Relaxed structures from a DFT study of these cases:
- an In vacancy with added H near the interface of amorphous Al2O3 on amorphous In3GaZn2O8
- an In vacancy near the interface of amorphous Al2O3 on amorphous In3GaZn2O8

They can include metastable forms and reference structures, such as a clean host or a free molecule. Learned potentials proposed many of the starting structures, and made any amorphous part.

A periodic cell (Al52Ga10HIn29O158Zn20, charge -2), relaxed in r2SCAN:
270
Lattice="11 0 0 0 11 0 0 0 26.1985" pbc="T T T"
O 7.54 9.47 0.241
O 0.333 10.072 0.202
In 8.232 3.521 0.377
O 5.527 7.166 0.627
In 2.545 3.713 0.657
Zn 6.954 0.246 0.796
Zn 3.602 0.315 0.768
O 9.233 5.169 0.998
Ga 5.718 5.269 1.046
O 5.958 3.181 1.133
In 3.447 7.445 1.109
O 1.298 7.728 1.148
In 9.397 9.1 1.084
O 3.842 5.199 1.422
In 0.099 6.003 1.422
O 9.154 2.23 1.684
Zn 0.033 2.341 1.651
O 3.263 9.662 1.751
O 3.28 1.999 1.917
Zn 1.322 9.74 1.965
O 1.026 3.921 2.266
O 5.859 0.112 2.397
O 9.467 7.461 2.384
O 0.846 0.742 2.621
O 8.86 10.509 2.569
O 6.54 5.623 2.73
Zn 8.471 5.699 2.716
In 5.334 2.106 2.783
O 3.918 7.233 3.163
Zn 4.117 5.159 3.443
Ga 2.343 1.503 3.494
Zn 8.862 2.718 3.512
Ga 10.281 0.019 3.631
O 0.587 6.456 3.595
O 0.245 9.389 3.632
In 4.262 9.424 3.595
O 7.159 1.961 3.939
O 9.448 4.489 4.018
Ga 10.215 7.685 4.102
In 7.254 10.696 4.133
O 4.72 3.494 4.188
O 6.162 8.908 4.151
O 3.574 0.353 4.299
In 0.663 4.38 4.325
Zn 2.317 7.064 4.322
O 10.039 1.534 4.598
In 6.446 6.88 4.556
O 1.786 2.548 4.901
O 2.664 5.232 4.853
O 8.559 7.143 4.982
O 2.935 8.681 5.216
Zn 1.179 9.45 5.386
O 8.941 10.198 5.477
In 6.301 2.886 5.625
O 6.874 4.995 5.639
O 10.878 8.038 5.877
O 6.362 0.46 5.972
Zn 4.309 0.512 6.102
In 8.969 4.939 6.083
O 5.134 6.9 6.191
In 3.119 3.869 6.302
O 0.139 4.819 6.309
In 9.129 1.085 6.475
Zn 1.175 1.554 6.535
O 4.56 2.378 6.675
O 8.078 2.957 6.793
In 8.945 8.416 6.812
O 1.139 10.638 6.847
Zn 0.401 6.534 7.101
In 3.888 8.208 7.119
Zn 5.843 5.467 7.277
O 10.595 2.103 7.426
O 9.381 6.396 7.625
O 4.306 10.233 7.604
O 2.177 2.673 7.775
O 1.791 7.746 7.872
O 7.185 8.728 7.853
O 4.139 4.758 8.031
In 6.416 10.735 7.993
Ga 0.969 9.483 8.24
O 8.361 0.529 8.357
O 10.197 9.143 8.739
In 3.998 2.534 8.837
O 6.824 4.855 8.848
In 7.662 2.775 8.93
O 5.942 1.619 9.004
In 0.314 3.062 9.074
Zn 8.665 5.545 9.224
O 4.465 7.865 9.158
In 6.61 8.05 9.741
O 9.328 3.78 9.793
Zn 2.12 7.439 9.84
O 1.836 9.635 9.85
In 4.711 5.39 10.022
In 3.987 9.882 10.006
In 9.354 0.077 10.115
O 3.531 0.917 10.113
O 1.729 3.977 10.14
O 10.989 1.275 10.245
O 6.135 10.089 10.169
O 8.547 7.176 10.317
Ga 10.161 8.074 10.332
Zn 1.698 0.609 10.628
O 4.594 3.429 10.644
O 0.431 6.842 10.613
O 7.972 1.53 10.929
Zn 6.034 1.022 10.978
O 3.104 6.329 11.063
O 6.136 6.534 11.079
O 9.782 9.532 11.46
In 1.421 5.104 11.815
Ga 3.63 2.613 12.03
In 9.143 2.855 11.991
Zn 7.966 6.315 12.026
O 3.686 9.337 12.039
O 2.195 1.42 12.348
O 10.877 3.748 12.53
H 5.777 6.634 12.477
Zn 3.766 7.443 12.454
O 5.132 1.584 12.623
O 8.127 4.593 12.764
O 3.068 4.13 12.924
O 8.309 7.856 13.241
O 10.048 1.27 13.277
Ga 9.765 9.063 13.28
O 5.404 6.833 13.405
Ga 0.849 1.586 13.557
O 0.497 8.532 13.595
In 2.404 9.643 13.599
O 0.778 5.697 13.839
Zn 4.256 5.05 14.04
O 2.809 7.55 14.143
Ga 5.92 2.103 14.178
Al 10.897 4.261 14.228
In 6.625 8.376 14.314
O 7.767 2.388 14.375
O 5.804 3.948 14.362
Al 7.628 4.253 14.439
O 1.327 0.083 14.589
O 6.299 10.346 14.599
Al 0.96 7.175 14.716
O 0.907 2.936 14.801
O 9.384 9.945 14.871
In 9.196 1.048 15.224
O 9.445 4.455 15.292
O 7.306 5.738 15.482
O 10.288 7.269 15.627
O 3.073 9.453 15.749
O 5.278 1.57 15.887
O 4.013 5.826 15.882
Al 3.465 7.663 15.929
O 5.588 7.711 16.025
Al 6.139 0.013 16.188
Al 8.894 6.28 16.177
Al 9.83 8.899 16.227
O 1.809 6.842 16.281
Al 1.799 10.566 16.253
O 2.966 3.512 16.4
Al 5.723 5.879 16.427
Al 1.247 2.664 16.547
O 10.384 2.061 16.729
Al 2.374 5.18 16.686
O 8.26 8.129 16.727
O 7.801 0.383 16.761
O 2.045 1.145 16.916
Al 4.527 2.872 16.918
O 0.3 9.719 16.931
O 0.623 4.339 17.064
Al 9.766 3.692 17.232
O 5.683 4.211 17.255
O 5.541 9.859 17.401
Al 6.617 8.282 17.475
O 8.012 2.948 17.73
O 8.892 5.272 17.677
O 3.768 7.787 17.86
O 6.556 6.425 18.02
Al 7.233 4.501 18.117
Al 7.896 1.286 18.276
Al 4.091 9.432 18.31
O 2.592 10.288 18.282
O 4.218 2.017 18.428
O 2.528 5.324 18.459
Al 2.545 1.165 18.71
Al 0.817 9.655 18.673
O 1.424 2.603 18.815
Al 2.64 6.986 18.947
Al 1.055 4.407 19.035
O 10.176 3.541 19.124
O 6.48 0.67 19.171
O 1.289 8.048 19.204
O 6.833 8.595 19.244
O 9.282 0.943 19.341
O 10.121 9.14 19.284
Al 10.847 1.906 19.481
O 0.027 5.814 19.461
O 0.732 0.241 19.557
Al 7.18 6.859 19.711
Al 5.066 1.597 19.949
O 7.447 4.765 19.886
Al 9.404 5.077 19.875
Al 10.618 7.492 19.923
O 8.886 6.85 20.067
O 4.524 9.412 20.128
Al 6.367 10.065 20.25
Al 9.45 10.421 20.244
O 3.323 0.957 20.417
O 3.391 6.834 20.545
O 1.794 4.356 20.902
O 5.896 6.45 20.889
O 5.869 2.886 20.969
O 7.944 10.261 21.066
O 0.389 1.945 21.256
Al 6.111 4.687 21.303
Al 4.785 7.827 21.286
Al 0.913 0.237 21.435
O 5.543 0.415 21.376
Al 3.768 10.546 21.459
O 9.8 4.668 21.591
Al 2.903 5.537 21.627
O 0.1 7.485 21.641
O 2.052 9.877 21.551
O 10.372 10.452 21.737
O 6.125 8.829 21.989
Al 1.327 3.131 22.07
O 4.322 4.62 22.206
Al 6.468 1.73 22.286
Al 1.664 8.191 22.382
Al 0.063 5.783 22.488
O 3.582 8.291 22.591
Al 7.523 9.607 22.641
O 8.133 2.312 22.677
O 7.146 4.876 22.826
O 1.839 6.333 22.795
Al 8.796 4.125 22.95
O 2.719 2.443 23.001
O 0.588 4.065 23.329
O 3.952 10.941 23.284
O 0.975 0.455 23.439
Al 10.411 10.019 23.422
Al 4.099 3.432 23.504
O 8.938 8.919 23.463
O 7 0.103 23.57
O 5.547 2.417 23.679
O 9.762 5.904 23.741
Al 2.617 0.883 23.87
O 0.715 8.841 23.861
O 4.948 6.434 24.114
Al 8.497 1.504 24.24
Al 6.504 5.769 24.232
Al 4.09 7.907 24.214
Al 5.377 10.799 24.337
Al 9.193 7.395 24.403
O 9.79 0.329 24.568
O 9.307 3.368 24.587
O 7.501 7.125 24.841
O 5.33 9.101 24.826
Al 0.039 3.84 24.966
Al 0.503 0.607 25.348
O 3.964 3.39 25.293
O 2.768 8.046 25.352
O 2.327 0.622 25.552
O 7.421 1.788 25.637
Al 5.641 2.58 25.582
O 6.557 4.616 25.575
Al 0.973 8.415 25.621
O 5.152 0.761 25.815
O 10.216 7.781 25.779
Al 6.496 8.215 25.833
O 0.422 2.322 25.87
O 0.997 4.941 25.968

A periodic cell (Al52Ga10HIn29O158Zn20), relaxed in r2SCAN:
270
Lattice="11 0 0 0 11 0 0 0 26.1985" pbc="T T T"
O 0.348 10.132 0.205
In 8.288 3.517 0.312
O 7.516 9.463 0.255
In 2.523 3.77 0.621
O 5.56 7.122 0.624
Zn 3.548 0.391 0.781
Zn 6.894 0.216 0.859
O 9.229 5.2 1.003
Ga 5.717 5.232 1.069
In 3.482 7.471 1.113
In 9.383 9.168 1.11
O 5.932 3.183 1.167
O 1.332 7.78 1.185
O 3.834 5.226 1.433
In 0.083 6.079 1.42
Zn 0.022 2.484 1.59
O 9.152 2.282 1.715
O 3.259 9.722 1.743
O 3.261 2.079 1.929
Zn 1.32 9.762 1.965
O 1.011 4.022 2.28
O 9.393 7.531 2.424
O 5.825 0.145 2.476
O 0.833 0.851 2.572
O 8.808 10.587 2.57
Zn 8.432 5.752 2.689
In 5.29 2.155 2.834
O 6.503 5.631 2.785
O 3.929 7.306 3.179
Zn 4.076 5.219 3.429
Ga 10.289 0.162 3.502
Ga 2.305 1.589 3.488
Zn 8.821 2.792 3.52
O 0.538 6.563 3.618
O 0.194 9.498 3.621
In 4.258 9.514 3.578
O 7.124 2.028 3.979
O 9.396 4.557 4.035
Ga 10.155 7.777 4.119
O 6.122 8.978 4.242
In 7.238 10.753 4.183
O 3.559 0.451 4.286
O 4.676 3.573 4.251
In 0.608 4.484 4.32
Zn 2.288 7.168 4.293
O 10.006 1.573 4.607
In 6.369 6.93 4.566
O 2.611 5.326 4.826
O 1.733 2.619 4.91
O 8.496 7.17 5.029
O 2.871 8.794 5.206
Zn 1.107 9.559 5.383
O 8.845 10.223 5.559
In 6.298 2.947 5.671
O 6.807 5.071 5.769
O 10.799 8.154 5.894
O 6.375 0.552 6.049
Zn 4.332 0.53 6.062
In 8.932 5.078 6.075
In 3.126 3.904 6.175
O 5.014 6.98 6.191
O 0.085 4.913 6.316
In 9.146 1.1 6.47
Zn 1.113 1.667 6.555
O 4.509 2.403 6.642
O 8.103 3.04 6.805
In 8.832 8.466 6.828
O 1.065 10.736 6.871
Zn 0.369 6.642 7.07
In 3.805 8.324 7.114
Zn 5.734 5.619 7.32
O 10.547 2.119 7.551
O 4.294 10.328 7.61
O 9.374 6.51 7.673
O 2.119 2.866 7.766
O 1.702 7.862 7.904
O 7.101 8.732 7.919
O 4.118 4.759 8.024
In 6.423 10.768 8.057
Ga 0.865 9.574 8.25
O 8.379 0.562 8.395
In 4.023 2.548 8.712
In 7.935 2.691 8.879
O 10.109 9.275 8.851
O 6.019 1.816 8.972
O 6.851 5.237 8.951
In 0.428 3.134 9.118
O 4.306 7.988 9.193
Zn 8.841 5.712 9.329
O 9.448 3.925 9.732
In 6.427 8.066 9.823
O 3.337 1.027 9.928
Zn 2.033 7.687 9.917
O 1.758 9.723 9.882
In 3.964 10.047 9.938
In 4.02 5.379 10.032
O 6.135 5.899 10.08
In 9.341 0.131 10.191
O 6.092 10.123 10.174
O 10.913 1.439 10.36
O 1.883 4.021 10.359
O 8.386 7.294 10.445
Ga 10.022 8.172 10.397
O 0.284 6.908 10.597
Zn 1.593 0.566 10.668
O 4.527 3.404 10.672
O 7.994 1.715 10.896
Zn 5.942 1.831 10.947
O 2.942 6.636 11.196
O 9.883 9.623 11.583
Ga 2.978 3 11.664
In 9.261 2.99 11.9
In 1.314 5.501 11.959
O 3.777 9.781 12.057
Zn 7.862 6.472 12.184
O 2.092 1.534 12.274
O 10.897 4.005 12.46
O 6.191 7.673 12.5
O 8 4.626 12.562
H 5.249 7.457 12.65
O 5.308 1.465 12.694
O 2.92 4.342 12.876
Zn 5.209 10.574 12.947
O 10.028 1.432 13.3
Ga 9.979 9.081 13.366
O 8.704 7.733 13.471
Ga 0.874 1.393 13.611
In 2.588 9.087 13.551
O 0.629 8.283 13.745
Zn 4.052 5.372 13.951
O 3.662 7.321 14.045
O 0.857 5.653 14.117
Ga 5.793 2.369 14.184
O 5.698 4.205 14.201
Al 10.982 4.168 14.207
Al 7.584 4.334 14.254
O 7.647 2.525 14.426
O 1.411 10.818 14.371
In 6.984 8.274 14.505
O 6.224 10.237 14.531
O 0.916 2.808 14.791
O 9.493 10.03 14.868
O 9.431 4.501 15.01
Al 0.701 7.071 15.052
In 9.103 1.159 15.192
O 7.332 5.798 15.366
O 3.042 9.277 15.664
O 5.198 1.573 15.794
O 10.161 7.262 15.921
Al 3.652 7.562 15.902
O 4.048 5.708 16.026
Al 9 5.931 16.021
O 5.606 7.624 15.981
Al 6.069 0.013 16.129
Al 1.781 10.451 16.092
O 1.918 6.836 16.262
Al 9.714 8.99 16.316
O 2.926 3.438 16.432
Al 5.775 5.782 16.411
Al 1.232 2.591 16.569
O 8.025 8.528 16.579
O 7.712 0.427 16.681
O 10.347 2.014 16.727
Al 2.408 5.126 16.695
O 2.002 1.019 16.825
Al 4.499 2.823 16.925
O 0.302 9.667 16.894
O 0.571 4.278 17.078
O 5.761 4.096 17.202
O 5.468 9.851 17.331
Al 9.775 3.531 17.459
Al 6.525 8.275 17.469
O 8.872 5.101 17.566
O 8.034 2.83 17.874
O 3.864 7.739 17.885
O 6.619 6.361 17.975
Al 7.253 4.393 18.147
Al 7.869 1.154 18.298
O 2.6 10.207 18.259
O 4.21 1.915 18.396
Al 4.103 9.393 18.353
O 2.511 5.279 18.461
Al 0.842 9.584 18.63
Al 2.525 1.05 18.666
O 1.399 2.509 18.743
Al 2.692 6.942 18.932
Al 1.077 4.34 19.07
O 6.461 0.548 19.194
O 1.299 7.963 19.154
O 6.797 8.541 19.226
O 10.131 9.061 19.239
O 9.296 0.817 19.319
O 10.18 3.453 19.253
O 0.76 0.161 19.548
Al 10.86 1.795 19.514
O 0.005 5.716 19.5
Al 7.186 6.809 19.679
Al 5.042 1.504 19.936
O 7.477 4.707 19.9
Al 10.646 7.419 19.911
Al 9.402 5.022 20.015
O 8.891 6.799 20.05
O 4.529 9.359 20.155
Al 6.368 9.976 20.31
Al 9.46 10.309 20.253
O 3.328 0.867 20.396
O 3.412 6.778 20.536
O 5.853 2.831 20.926
O 1.832 4.266 20.868
O 5.906 6.391 20.859
O 7.961 10.175 21.094
O 0.419 1.876 21.257
Al 6.084 4.642 21.302
Al 4.795 7.76 21.294
Al 0.93 0.164 21.437
O 5.539 0.355 21.416
Al 3.766 10.473 21.494
Al 2.917 5.474 21.602
O 0.127 7.425 21.631
O 2.058 9.811 21.561
O 9.743 4.663 21.729
O 10.394 10.375 21.733
O 6.152 8.757 21.975
Al 1.359 3.068 22.072
O 4.334 4.564 22.192
Al 6.4 1.709 22.258
Al 1.682 8.138 22.397
Al 0.118 5.757 22.555
O 3.61 8.263 22.591
O 8.093 2.153 22.695
Al 7.551 9.498 22.669
O 7.129 4.781 22.82
O 1.898 6.296 22.776
Al 8.692 3.883 22.915
O 2.752 2.381 22.978
O 0.665 4.046 23.304
O 3.938 10.886 23.325
O 0.967 0.405 23.448
Al 10.457 9.988 23.439
Al 4.099 3.397 23.513
O 8.985 8.864 23.489
O 7.01 10.974 23.646
O 5.544 2.367 23.684
Al 2.606 0.853 23.884
O 0.737 8.79 23.879
O 10.097 5.959 23.977
O 4.994 6.397 24.082
Al 8.322 1.219 24.239
Al 6.539 5.715 24.237
Al 4.108 7.853 24.216
Al 5.355 10.74 24.388
Al 9.28 7.378 24.485
O 9.774 0.285 24.57
O 9.267 3.497 24.561
O 7.56 7.066 24.839
O 5.347 9.038 24.833
Al 10.971 4.059 24.907
O 3.973 3.395 25.293
Al 0.46 0.697 25.358
O 2.792 8.032 25.361
O 2.288 0.738 25.571
Al 5.642 2.579 25.61
O 6.556 4.561 25.58
O 7.411 1.754 25.663
Al 0.999 8.443 25.651
O 5.139 0.742 25.843
O 0.341 2.439 25.82
Al 6.534 8.164 25.828
O 10.231 7.841 25.886
O 1.019 5.026 25.977

A periodic cell (Al52Ga10HIn29O158Zn20, charge -1, net moment 1 μB), relaxed in r2SCAN:
270
Lattice="11 0 0 0 11 0 0 0 26.1985" pbc="T T T"
O 7.533 9.457 0.248
O 0.338 10.066 0.214
In 8.25 3.513 0.356
O 5.532 7.149 0.641
In 2.547 3.693 0.658
Zn 6.94 0.233 0.788
Zn 3.6 0.305 0.772
Ga 5.716 5.248 1.046
O 9.249 5.154 1.007
O 5.956 3.176 1.135
In 3.453 7.425 1.113
In 9.396 9.098 1.073
O 1.304 7.719 1.165
O 3.841 5.178 1.438
In 0.104 5.999 1.427
Zn 0.033 2.351 1.645
O 9.155 2.227 1.688
O 3.265 9.647 1.755
O 3.278 1.988 1.937
Zn 1.325 9.727 1.968
O 1.04 3.902 2.301
O 5.856 0.107 2.402
O 9.458 7.464 2.386
O 0.854 0.754 2.631
O 8.858 10.503 2.567
O 6.544 5.6 2.732
Zn 8.472 5.697 2.702
In 5.334 2.102 2.777
O 3.921 7.205 3.179
Ga 2.343 1.513 3.523
Zn 8.838 2.713 3.505
Zn 4.08 5.116 3.451
Ga 10.293 0.042 3.587
O 0.563 6.441 3.622
O 0.235 9.394 3.641
In 4.245 9.405 3.599
O 7.145 1.952 3.96
O 9.438 4.477 4.025
Ga 10.197 7.69 4.098
In 7.241 10.691 4.12
O 4.686 3.455 4.21
O 6.145 8.913 4.172
O 3.549 0.325 4.31
In 0.633 4.356 4.347
Zn 2.303 7.047 4.315
In 6.418 6.868 4.512
O 10.012 1.52 4.598
O 2.624 5.213 4.872
O 1.779 2.521 4.976
O 8.537 7.114 4.978
O 2.922 8.651 5.229
Zn 1.171 9.447 5.381
O 8.882 10.171 5.495
In 6.251 2.848 5.646
O 6.825 4.96 5.624
O 10.854 8.037 5.884
O 6.346 0.49 6.003
Zn 4.285 0.458 6.096
In 8.911 4.952 6.053
O 5.143 6.908 6.168
In 9.061 1.067 6.443
In 3.061 3.887 6.354
O 0.097 4.739 6.369
Zn 1.202 1.515 6.599
O 4.459 2.34 6.698
O 8.059 2.957 6.807
In 8.907 8.413 6.801
O 1.261 10.6 6.864
Zn 0.344 6.508 7.058
In 3.901 8.192 7.114
Zn 5.807 5.459 7.24
O 10.582 1.918 7.47
O 9.333 6.391 7.608
O 4.305 10.208 7.616
O 2.083 2.774 7.935
O 1.768 7.699 7.881
O 7.174 8.723 7.883
O 4.098 4.801 8.009
In 6.398 10.72 8.02
Ga 0.996 9.458 8.261
O 8.34 0.526 8.364
O 10.205 9.157 8.731
In 4.013 2.43 8.813
In 7.661 2.754 8.932
In 0.179 3.202 8.926
O 6.755 4.839 8.855
O 5.949 1.623 9.054
Zn 8.578 5.591 9.208
O 4.478 7.812 9.153
Zn 2.054 6.905 9.614
O 1.189 4.897 9.717
O 9.285 3.837 9.75
In 6.614 8.068 9.777
O 1.746 9.78 9.876
In 4.804 5.386 9.986
In 3.897 9.809 10.008
In 9.457 0.156 10.064
O 3.541 0.87 10.105
O 6.075 10.073 10.182
O 10.983 1.531 10.304
O 8.583 7.203 10.325
Ga 10.171 8.143 10.342
Zn 1.672 0.677 10.576
O 4.231 3.493 10.574
O 0.463 6.949 10.793
O 8.012 1.54 10.917
Zn 6.088 0.923 11.006
O 3.138 6.258 11.062
O 6.193 6.511 11.088
O 9.814 9.611 11.452
In 9.236 2.857 11.946
In 1.492 5.166 11.944
Zn 8.03 6.324 12.049
Ga 3.658 2.593 12.093
O 3.708 9.334 12.052
O 2.184 1.465 12.312
Zn 3.769 7.446 12.419
O 10.979 3.783 12.479
H 5.802 6.635 12.479
O 5.192 1.631 12.593
O 8.218 4.587 12.752
O 3.077 4.121 12.973
O 8.315 7.901 13.215
O 10.078 1.323 13.286
Ga 9.775 9.102 13.274
O 5.405 6.853 13.39
Ga 0.885 1.572 13.58
O 0.492 8.525 13.597
In 2.404 9.605 13.596
O 0.767 5.699 13.893
Zn 4.295 5.085 14.049
O 2.807 7.511 14.123
Ga 5.954 2.119 14.185
Al 10.903 4.241 14.228
O 5.843 3.97 14.3
In 6.629 8.395 14.309
O 7.787 2.393 14.386
Al 7.674 4.257 14.427
O 1.36 0.071 14.578
O 6.307 10.367 14.587
Al 0.953 7.186 14.75
O 0.927 2.934 14.802
O 9.402 9.973 14.868
In 9.209 1.07 15.239
O 9.455 4.427 15.28
O 7.327 5.756 15.457
O 10.289 7.286 15.643
O 3.082 9.435 15.72
O 5.286 1.583 15.874
O 4.031 5.83 15.886
Al 3.483 7.657 15.928
O 5.599 7.718 16.015
Al 6.148 0.023 16.185
Al 8.886 6.317 16.196
Al 9.835 8.924 16.231
O 1.826 6.853 16.293
Al 1.831 10.561 16.257
O 2.979 3.521 16.398
Al 5.746 5.887 16.424
Al 1.264 2.67 16.561
O 10.404 2.064 16.736
Al 2.379 5.184 16.691
O 8.261 8.148 16.721
O 7.809 0.386 16.762
O 2.071 1.149 16.899
Al 4.536 2.879 16.919
O 0.315 9.728 16.922
O 0.633 4.349 17.056
Al 9.78 3.698 17.232
O 5.708 4.213 17.232
O 5.545 9.866 17.392
Al 6.618 8.293 17.476
O 8.029 2.944 17.733
O 8.898 5.274 17.663
O 3.788 7.789 17.86
O 6.571 6.433 18.01
Al 7.248 4.495 18.116
Al 7.906 1.283 18.282
Al 4.106 9.433 18.321
O 2.605 10.284 18.253
O 4.232 2.02 18.423
O 2.539 5.326 18.46
Al 2.557 1.164 18.703
Al 0.827 9.655 18.666
O 1.433 2.605 18.792
Al 2.654 6.989 18.947
Al 1.066 4.41 19.042
O 10.189 3.545 19.123
O 6.489 0.666 19.175
O 1.302 8.052 19.201
O 6.837 8.598 19.243
O 9.297 0.937 19.34
O 10.131 9.141 19.275
O 0.757 0.243 19.545
Al 10.859 1.905 19.474
O 0.036 5.815 19.464
Al 7.19 6.861 19.709
Al 5.075 1.597 19.945
O 7.457 4.769 19.882
Al 9.416 5.077 19.886
Al 10.63 7.494 19.924
O 8.896 6.852 20.064
O 4.531 9.415 20.133
Al 9.457 10.415 20.245
Al 6.376 10.064 20.261
O 3.338 0.952 20.405
O 3.401 6.834 20.545
O 1.806 4.349 20.898
O 5.906 6.453 20.889
O 5.876 2.891 20.963
O 7.954 10.257 21.072
O 0.404 1.942 21.247
Al 6.117 4.691 21.303
Al 4.792 7.826 21.291
Al 0.924 0.234 21.429
O 5.554 0.419 21.383
Al 3.778 10.55 21.462
O 9.807 4.663 21.598
Al 2.911 5.534 21.625
O 0.11 7.486 21.642
O 2.065 9.878 21.554
O 10.386 10.446 21.732
O 6.131 8.832 21.992
Al 1.337 3.126 22.07
O 4.33 4.619 22.209
Al 6.468 1.743 22.279
Al 1.675 8.187 22.384
Al 0.072 5.782 22.494
O 3.589 8.282 22.597
Al 7.535 9.597 22.645
O 8.136 2.298 22.68
O 7.155 4.868 22.826
O 1.848 6.328 22.794
O 2.729 2.434 22.999
Al 8.801 4.106 22.951
O 0.603 4.06 23.331
O 3.96 10.936 23.287
O 0.978 0.452 23.443
Al 10.425 10.012 23.418
Al 4.103 3.43 23.505
O 8.951 8.91 23.464
O 7.017 0.089 23.589
O 5.553 2.415 23.68
O 9.782 5.901 23.752
Al 2.622 0.876 23.873
O 0.727 8.837 23.868
O 4.958 6.424 24.129
Al 8.473 1.454 24.233
Al 6.515 5.759 24.234
Al 4.092 7.893 24.22
Al 5.383 10.786 24.34
Al 9.204 7.388 24.407
O 9.794 0.313 24.573
O 9.315 3.367 24.589
O 7.51 7.115 24.847
O 5.328 9.089 24.835
Al 0.045 3.838 24.963
Al 0.505 0.601 25.349
O 3.969 3.383 25.296
O 2.771 8.026 25.363
O 2.331 0.616 25.556
O 7.423 1.778 25.641
Al 5.645 2.573 25.581
O 6.566 4.603 25.578
Al 0.981 8.406 25.626
O 5.154 0.752 25.819
O 10.226 7.773 25.788
Al 6.495 8.198 25.836
O 0.429 2.318 25.875
O 1.003 4.926 25.986
